Relaxed structures from a DFT study of the aqueous cleavage of the Zr-O bond of Zr(OH)3-OZr(OH)3 (a cluster model of ZrO2) by HCl; 3 further explicit waters, its parts already together

They can include metastable forms and fragments. Learned potentials proposed many of the starting structures.

The reactants' complex (1 Cl, 13 H, 10 O and 2 Zr atoms, singlet), relaxed in B3LYP-D4 in a continuum of water:
26
pbc="F F F"
O 1.571 -3.187 -0.356
Zr 0.233 -1.788 -0.828
O 1.849 -0.164 -0.603
O -1.198 -2.966 -1.55
O -0.451 -1.244 0.95
Zr -0.7 0.455 1.924
O -1.532 -0.134 3.646
O 1.238 1.025 1.676
O -0.81 2.591 2.932
Cl 1.516 1.546 -3.236
O 1.117 -1.539 -2.989
O -0.907 0.07 -1.668
O -1.937 1.22 0.499
H 2.458 -3.152 0.026
H 1.724 0.364 0.242
H -2.02 -2.826 -2.039
H -1.444 0.278 4.517
H 1.634 1.848 1.996
H -1.657 2.864 3.322
H 1.9 0.493 -1.337
H -1.344 0.603 -0.941
H 1.3 -0.604 -3.266
H 0.575 -1.927 -3.695
H -0.495 3.356 2.422
H -0.338 0.693 -2.172
H -2.283 2.124 0.526

The products' complex (1 Cl, 13 H, 10 O and 2 Zr atoms, singlet), relaxed in B3LYP-D4 in a continuum of water:
26
pbc="F F F"
O -1.407 -1.149 -0.476
Zr -2.135 0.834 0.31
O -0.475 1.553 -1.043
O -3.488 -0.293 1.254
O -0.403 0.432 1.736
Zr 2.497 -0.88 -0.307
O 0.931 -1.575 -1.448
O 3.788 -2.177 -1.116
O 2.041 1.006 -0.975
Cl 4.51 0.254 0.839
O -3.243 1.394 -1.277
O -2.311 2.495 1.412
O 1.549 -1.291 1.413
H -1.659 -1.954 0.001
H 0.522 1.349 -0.997
H -3.754 -1.208 1.09
H 0.317 -0.264 1.649
H 4.748 -2.071 -1.173
H -0.484 -1.315 -0.882
H -0.694 1.69 -1.977
H 0.942 -1.596 -2.416
H -0.04 1.155 2.269
H -4.166 1.133 -1.403
H 2.615 1.759 -0.77
H -1.882 2.732 2.245
H 1.68 -2.015 2.042

An intermediate (1 Cl, 13 H, 10 O and 2 Zr atoms, singlet), relaxed in B3LYP-D4 in a continuum of water:
26
pbc="F F F"
O 0.009 3.079 0.827
Zr -0.474 1.289 0.015
O -2.049 2.635 -1.155
O 0.664 1.268 -1.703
O 0.766 0.059 0.928
Zr 1.624 -1.726 0.703
O 3.524 -1.288 1.15
O -0.441 -2.318 -0.148
O 1.991 -0.962 -1.456
Cl 2.194 -3.965 -0.5
O -2.039 1.36 1.753
O -1.82 -0.172 -0.596
O 1.163 -2.585 2.447
H -0.561 3.787 1.156
H -1.791 3.537 -1.405
H 0.354 1.585 -2.563
H 4.234 -0.859 0.654
H -1.063 -1.546 -0.367
H 1.495 -0.11 -1.681
H -2.486 2.256 -1.935
H -0.496 -2.959 -0.871
H -1.804 1.831 2.569
H -2.481 0.54 2.026
H 1.895 -1.564 -2.209
H -2.774 -0.183 -0.442
H 0.362 -2.989 2.805

An intermediate (1 Cl, 13 H, 10 O and 2 Zr atoms, singlet), relaxed in B3LYP-D4 in a continuum of water:
26
pbc="F F F"
O -0.998 -1.536 -1.234
Zr -0.92 -1.639 1.053
O -2.246 0.241 0.862
O 0.261 -3.253 0.835
O 0.619 -0.123 0.701
Zr 0.91 1.599 -0.59
O 2.984 0.537 -0.919
O 1.728 3.117 -1.57
O 0.339 0.455 -2.199
Cl 2.01 2.509 1.581
O -2.707 -2.564 1.025
O -0.663 -1.41 3.026
O -0.951 2.263 -0.179
H -1.883 -1.558 -1.627
H -3.12 0.134 0.458
H 0.422 -3.734 0.012
H 3.799 1.059 -0.84
H 2.44 3.761 -1.479
H -0.495 -0.776 -1.681
H -1.837 1.069 0.463
H 3.142 -0.284 -0.425
H 1.191 -0.081 1.483
H -3.596 -2.209 0.889
H 0.981 0.157 -2.86
H -0.054 -0.865 3.54
H -1.353 3.131 -0.323
